Relaxed structures from a DFT study of MoO2Cl2 adsorbed on hydroxylated monoclinic HfO2(001), with 7.6 bridging OH per nm²

They can include metastable forms and reference structures, such as a clean host or a free molecule. Learned potentials proposed many of the starting structures, and made any amorphous part.

A slab (Cl2H16Hf32MoO74), relaxed in r2SCAN+rVV10 with the first 36 atoms held:
125
Lattice="10.179 0 0 0 10.3684 0 0 0 32" pbc="T T F"
H 3.292 1.962 5
H 8.381 1.962 5.001
H 3.289 7.146 5
H 8.379 7.145 5
O 3.831 1.323 5.473
O 8.92 1.323 5.473
O 3.829 6.508 5.472
O 8.919 6.507 5.472
H 0.565 0.193 5.641
H 5.654 0.192 5.641
H 0.564 5.377 5.64
H 5.653 5.374 5.643
O 4.339 3.885 5.775
O 9.429 3.885 5.775
O 4.34 9.069 5.774
O 9.429 9.069 5.774
O 1.188 0.791 6.1
O 6.277 0.791 6.099
O 1.187 5.975 6.099
O 6.276 5.973 6.1
Hf 2.993 4.966 6.691
Hf 8.083 4.966 6.691
Hf 2.994 10.15 6.691
Hf 8.083 10.15 6.691
Hf 5.069 2.405 6.925
Hf 10.159 2.406 6.925
Hf 5.069 7.59 6.924
Hf 10.158 7.59 6.924
O 1.733 3.438 7.218
O 6.823 3.437 7.218
O 1.733 8.621 7.218
O 6.823 8.621 7.218
O 3.591 1.225 8.029
O 8.681 1.225 8.029
O 3.591 6.409 8.028
O 8.681 6.409 8.028
O 4.033 3.884 8.308
O 9.124 3.885 8.306
O 4.035 9.071 8.316
O 9.122 9.072 8.321
O 0.814 1.642 8.838
O 5.907 1.639 8.832
O 0.818 6.828 8.828
O 5.907 6.827 8.824
Hf 2.463 2.771 9.199
Hf 7.555 2.768 9.199
Hf 2.461 7.96 9.206
Hf 7.546 7.96 9.205
Hf 4.694 5.405 9.646
Hf 9.791 5.402 9.643
Hf 4.707 0.216 9.66
Hf 9.795 0.216 9.667
O 1.295 4.256 9.939
O 6.381 4.252 9.936
O 1.302 9.446 9.952
O 6.394 9.449 9.958
O 3.133 1.328 10.605
O 8.216 1.328 10.619
O 3.129 6.515 10.595
O 8.222 6.513 10.586
O 3.614 3.841 10.869
O 8.708 3.838 10.861
O 3.631 9.03 10.889
O 8.711 9.033 10.904
O 0.364 0.9 11.543
O 5.463 0.912 11.535
O 0.365 6.093 11.511
O 5.465 6.107 11.492
Hf 2.047 4.943 11.814
Hf 7.15 4.966 11.786
Hf 2.07 10.131 11.844
Hf 7.149 10.137 11.849
Hf 4.248 2.38 12.265
Hf 9.365 2.39 12.273
Hf 4.295 7.577 12.271
Hf 9.401 7.586 12.271
O 0.826 3.52 12.621
O 5.909 3.548 12.625
O 0.888 8.681 12.611
O 5.99 8.665 12.61
O 7.822 6.46 13.15
O 2.692 1.28 13.188
O 7.774 1.283 13.233
O 2.719 6.461 13.159
O 3.145 3.937 13.426
O 8.239 3.951 13.402
O 3.198 9.141 13.478
O 8.31 9.131 13.518
O 4.969 1.764 14.223
O 5.056 6.829 14.188
O 10.124 6.908 14.221
O 10.048 1.755 14.254
Hf 6.687 2.824 14.453
Hf 1.711 7.926 14.525
Hf 6.775 7.899 14.51
Hf 1.652 2.761 14.559
Hf 3.744 5.371 14.781
Hf 8.874 5.384 14.752
Hf 8.877 0.224 14.862
Hf 3.718 0.252 14.895
O 5.444 9.361 15.21
O 0.505 4.424 15.339
O 0.426 9.485 15.273
O 5.567 4.403 15.368
O 7.231 1.229 15.718
O 2.283 1.293 15.714
H 6.211 5.051 15.724
O 2.43 6.47 15.715
O 7.555 6.469 15.716
O 8.046 3.75 15.848
H 1.13 5.029 15.79
H 0.962 9.987 15.917
O 2.949 3.814 15.972
O 2.803 9.043 16.035
O 7.794 9.097 16.109
H 5.779 9.658 16.067
H 3.421 3.2 16.541
H 3.292 8.438 16.597
H 8.314 8.468 16.625
H 7.943 3.699 16.805
O 9.267 0.728 17.059
Cl 4.996 0.871 17.455
Mo 7.604 0.929 17.579
O 7.581 2.416 18.359
Cl 7.394 9.748 19.233

A slab (Cl2H16Hf32MoO74), relaxed in r2SCAN+rVV10 with the first 36 atoms held:
125
Lattice="10.179 0 0 0 10.3684 0 0 0 32" pbc="T T F"
H 3.292 1.962 5
H 8.381 1.962 5.001
H 3.289 7.146 5
H 8.379 7.145 5
O 3.831 1.323 5.473
O 8.92 1.323 5.473
O 3.829 6.508 5.472
O 8.919 6.507 5.472
H 0.565 0.193 5.641
H 5.654 0.192 5.641
H 0.564 5.377 5.64
H 5.653 5.374 5.643
O 4.339 3.885 5.775
O 9.429 3.885 5.775
O 4.34 9.069 5.774
O 9.429 9.069 5.774
O 1.188 0.791 6.1
O 6.277 0.791 6.099
O 1.187 5.975 6.099
O 6.276 5.973 6.1
Hf 2.993 4.966 6.691
Hf 8.083 4.966 6.691
Hf 2.994 10.15 6.691
Hf 8.083 10.15 6.691
Hf 5.069 2.405 6.925
Hf 10.159 2.406 6.925
Hf 5.069 7.59 6.924
Hf 10.158 7.59 6.924
O 1.733 3.438 7.218
O 6.823 3.437 7.218
O 1.733 8.621 7.218
O 6.823 8.621 7.218
O 3.591 1.225 8.029
O 8.681 1.225 8.029
O 3.591 6.409 8.028
O 8.681 6.409 8.028
O 4.031 3.885 8.306
O 9.13 3.885 8.301
O 4.039 9.077 8.308
O 9.126 9.071 8.318
O 0.81 1.643 8.841
O 0.819 6.828 8.827
O 5.888 1.677 8.855
O 5.887 6.859 8.864
Hf 2.462 2.765 9.197
Hf 7.564 2.766 9.199
Hf 2.463 7.962 9.196
Hf 7.545 7.976 9.214
Hf 4.696 5.39 9.646
Hf 9.793 5.4 9.637
Hf 4.713 0.216 9.654
Hf 9.789 0.212 9.671
O 1.298 4.256 9.935
O 6.411 4.281 9.905
O 1.307 9.451 9.944
O 6.439 9.524 9.905
O 3.135 1.327 10.604
O 8.21 1.323 10.631
O 3.131 6.521 10.589
O 8.222 6.512 10.589
O 3.61 3.828 10.861
O 8.721 3.825 10.852
O 3.642 9.028 10.861
O 8.723 9.036 10.898
O 0.369 0.898 11.547
O 5.399 5.984 11.547
O 0.365 6.084 11.508
O 5.429 0.855 11.586
Hf 2.047 4.938 11.81
Hf 7.163 4.968 11.77
Hf 2.078 10.132 11.828
Hf 7.137 10.122 11.865
Hf 4.307 7.578 12.223
Hf 4.255 2.392 12.264
Hf 9.368 2.386 12.272
Hf 9.405 7.587 12.258
O 6.14 8.426 12.348
O 0.84 3.508 12.631
O 5.961 3.489 12.569
O 0.903 8.662 12.587
O 2.732 6.457 13.149
O 2.705 1.28 13.187
O 7.798 1.283 13.245
O 7.835 6.453 13.156
O 3.157 3.953 13.419
O 8.253 3.978 13.387
O 3.207 9.137 13.429
O 8.354 9.134 13.523
O 10.141 6.894 14.209
O 5.004 6.962 14.23
O 10.064 1.745 14.272
O 4.924 1.902 14.283
Hf 6.702 2.862 14.433
Hf 6.787 7.885 14.414
Hf 1.732 7.902 14.489
O 5.7 9.73 14.458
Hf 1.678 2.753 14.563
Hf 3.76 0.248 14.848
Hf 3.749 5.396 14.77
Hf 8.887 5.386 14.773
H 6.226 0.069 14.869
Hf 8.907 0.227 14.884
O 5.623 4.492 15.29
O 0.476 9.493 15.269
O 0.503 4.394 15.364
O 7.196 1.224 15.668
O 2.297 1.265 15.718
H 6.246 5.104 15.738
O 2.36 6.41 15.689
O 7.578 6.515 15.701
H 1.142 5.034 15.754
H 1.061 10.111 15.762
O 8.044 3.741 15.875
O 3.025 8.945 15.889
O 2.987 3.813 15.956
O 7.604 9.14 16.092
H 3.465 3.195 16.513
H 8.465 3.237 16.58
H 8.032 8.504 16.682
O 4.989 0.381 16.811
H 3.01 8.78 16.834
Mo 6.619 0.588 17.406
Cl 9.309 0.835 17.43
O 6.542 1.998 18.302
Cl 6.833 9.353 19.02

A slab (Cl2H16Hf32MoO74), relaxed in r2SCAN+rVV10 with the first 36 atoms held:
125
Lattice="10.179 0 0 0 10.3684 0 0 0 32" pbc="T T F"
H 3.292 1.962 5
H 8.381 1.962 5.001
H 3.289 7.146 5
H 8.379 7.145 5
O 3.831 1.323 5.473
O 8.92 1.323 5.473
O 3.829 6.508 5.472
O 8.919 6.507 5.472
H 0.565 0.193 5.641
H 5.654 0.192 5.641
H 0.564 5.377 5.64
H 5.653 5.374 5.643
O 4.339 3.885 5.775
O 9.429 3.885 5.775
O 4.34 9.069 5.774
O 9.429 9.069 5.774
O 1.188 0.791 6.1
O 6.277 0.791 6.099
O 1.187 5.975 6.099
O 6.276 5.973 6.1
Hf 2.993 4.966 6.691
Hf 8.083 4.966 6.691
Hf 2.994 10.15 6.691
Hf 8.083 10.15 6.691
Hf 5.069 2.405 6.925
Hf 10.159 2.406 6.925
Hf 5.069 7.59 6.924
Hf 10.158 7.59 6.924
O 1.733 3.438 7.218
O 6.823 3.437 7.218
O 1.733 8.621 7.218
O 6.823 8.621 7.218
O 3.591 1.225 8.029
O 8.681 1.225 8.029
O 3.591 6.409 8.028
O 8.681 6.409 8.028
O 4.037 3.887 8.314
O 9.118 3.886 8.325
O 4.033 9.068 8.31
O 9.123 9.068 8.308
O 0.821 1.641 8.823
O 5.909 1.639 8.822
O 0.814 6.823 8.833
O 5.91 6.821 8.829
Hf 2.463 2.773 9.202
Hf 7.544 2.777 9.209
Hf 2.462 7.953 9.199
Hf 7.554 7.955 9.203
Hf 4.696 0.219 9.647
Hf 9.791 0.22 9.645
Hf 4.71 5.401 9.659
Hf 9.788 5.405 9.664
O 1.295 4.258 9.944
O 1.294 9.437 9.942
O 6.377 9.428 9.948
O 6.393 4.261 9.968
O 3.133 1.329 10.592
O 8.221 1.331 10.593
O 3.137 6.513 10.601
O 8.214 6.517 10.623
O 3.628 3.844 10.878
O 8.707 3.854 10.918
O 3.615 9.026 10.879
O 8.709 9.028 10.867
O 0.372 0.92 11.501
O 5.473 0.928 11.486
O 0.37 6.101 11.524
O 5.47 6.107 11.533
Hf 2.055 4.938 11.821
Hf 2.046 10.129 11.816
Hf 7.149 10.149 11.799
Hf 7.154 4.959 11.861
Hf 4.303 2.39 12.265
Hf 9.387 2.392 12.278
Hf 4.256 7.567 12.269
Hf 9.373 7.581 12.277
O 0.863 3.507 12.608
O 5.976 3.508 12.624
O 0.828 8.721 12.633
O 5.901 8.74 12.647
O 2.73 1.266 13.154
O 7.804 1.283 13.165
O 2.692 6.451 13.172
O 7.787 6.473 13.249
O 3.175 3.932 13.444
O 3.15 9.11 13.448
O 8.234 9.145 13.41
O 8.3 3.95 13.555
O 5.071 1.647 14.179
O 10.143 1.678 14.196
O 4.994 6.918 14.233
O 10.082 6.927 14.224
Hf 1.7 2.731 14.509
Hf 6.766 2.754 14.536
Hf 6.707 8.002 14.474
Hf 1.66 7.961 14.572
Hf 3.755 0.202 14.785
Hf 8.846 0.221 14.78
Hf 3.701 5.415 14.813
Hf 8.884 5.439 14.892
O 5.399 4.178 15.225
O 0.4 4.254 15.27
O 0.458 9.572 15.375
O 5.556 9.552 15.384
O 2.462 1.323 15.71
O 7.6 1.386 15.738
O 2.408 6.543 15.72
O 7.285 6.462 15.768
O 8.001 8.991 15.915
H 1.075 10.119 15.895
O 2.777 3.898 16.016
H 0.902 4.656 16.002
O 2.899 9.068 16.011
H 6.163 10.05 15.959
O 7.787 4.026 16.197
H 5.585 4.412 16.157
H 3.261 3.287 16.576
H 3.362 8.424 16.553
H 8.485 8.477 16.572
H 8.282 3.379 16.715
Cl 9.661 6.276 17.288
O 5.398 5.485 17.439
Mo 7.045 5.95 17.642
O 6.961 7.437 18.409
Cl 7.696 4.494 19.287

A slab (Cl2H16Hf32MoO74), relaxed in r2SCAN+rVV10 with the first 36 atoms held:
125
Lattice="10.179 0 0 0 10.3684 0 0 0 32" pbc="T T F"
H 3.292 1.962 5
H 8.381 1.962 5.001
H 3.289 7.146 5
H 8.379 7.145 5
O 3.831 1.323 5.473
O 8.92 1.323 5.473
O 3.829 6.508 5.472
O 8.919 6.507 5.472
H 0.565 0.193 5.641
H 5.654 0.192 5.641
H 0.564 5.377 5.64
H 5.653 5.374 5.643
O 4.339 3.885 5.775
O 9.429 3.885 5.775
O 4.34 9.069 5.774
O 9.429 9.069 5.774
O 1.188 0.791 6.1
O 6.277 0.791 6.099
O 1.187 5.975 6.099
O 6.276 5.973 6.1
Hf 2.993 4.966 6.691
Hf 8.083 4.966 6.691
Hf 2.994 10.15 6.691
Hf 8.083 10.15 6.691
Hf 5.069 2.405 6.925
Hf 10.159 2.406 6.925
Hf 5.069 7.59 6.924
Hf 10.158 7.59 6.924
O 1.733 3.438 7.218
O 6.823 3.437 7.218
O 1.733 8.621 7.218
O 6.823 8.621 7.218
O 3.591 1.225 8.029
O 8.681 1.225 8.029
O 3.591 6.409 8.028
O 8.681 6.409 8.028
O 4.034 3.888 8.316
O 9.127 3.888 8.312
O 4.034 9.07 8.307
O 9.124 9.07 8.306
O 0.814 1.648 8.834
O 5.903 1.649 8.835
O 0.815 6.829 8.836
O 5.899 6.833 8.841
Hf 2.46 2.777 9.204
Hf 7.552 2.776 9.203
Hf 2.466 7.953 9.201
Hf 7.553 7.955 9.197
Hf 4.7 0.216 9.647
Hf 9.784 0.218 9.649
Hf 4.704 5.399 9.663
Hf 9.797 5.399 9.656
O 1.311 4.273 9.947
O 6.399 4.273 9.936
O 1.295 9.441 9.936
O 6.389 9.446 9.934
O 3.128 1.328 10.591
O 8.217 1.329 10.595
O 3.123 6.512 10.623
O 8.223 6.511 10.599
O 3.625 3.845 10.889
O 8.723 3.841 10.877
O 3.618 9.019 10.864
O 8.706 9.023 10.864
O 0.361 0.897 11.516
O 5.443 0.892 11.525
O 0.365 6.083 11.542
O 5.446 6.072 11.545
Hf 2.061 4.948 11.842
Hf 7.158 4.946 11.829
Hf 2.062 10.147 11.792
Hf 7.139 10.129 11.81
Hf 4.307 2.404 12.267
Hf 9.387 2.398 12.267
Hf 4.275 7.569 12.277
Hf 9.345 7.569 12.259
O 0.921 3.446 12.577
O 5.996 3.464 12.575
O 0.838 8.713 12.62
O 5.926 8.688 12.607
O 2.728 1.277 13.159
O 7.809 1.278 13.161
O 7.786 6.468 13.173
O 2.673 6.466 13.251
O 3.157 9.133 13.413
O 8.239 9.129 13.417
O 3.22 3.966 13.483
O 8.29 3.962 13.452
O 10.114 1.71 14.236
O 5.013 1.752 14.241
O 4.949 6.95 14.244
O 10.056 6.96 14.229
Hf 1.695 2.72 14.515
Hf 6.798 2.738 14.515
Hf 6.734 7.947 14.543
Hf 1.609 7.996 14.465
Hf 3.775 0.202 14.758
Hf 8.827 0.194 14.781
Hf 3.777 5.402 14.861
Hf 8.806 5.431 14.855
O 0.447 4.313 15.163
O 5.576 4.372 15.194
O 0.48 9.603 15.339
O 5.595 9.616 15.314
H 1.024 4.935 15.637
O 2.423 1.254 15.715
O 7.487 1.27 15.711
H 6.161 4.985 15.696
O 7.337 6.441 15.681
H 1.121 10.27 15.675
O 2.147 6.392 15.777
H 6.22 10.232 15.755
O 2.948 8.936 15.872
O 7.967 3.835 15.989
O 2.836 3.861 16.033
O 8.036 8.983 15.952
H 8.524 8.388 16.53
H 8.437 3.246 16.583
H 3.285 3.267 16.64
H 2.777 8.988 16.822
Cl 4.497 6.218 17.384
Cl 9.892 6.372 17.402
Mo 2.115 6.393 17.775
O 2.165 7.888 18.56
O 2.079 5.154 18.913
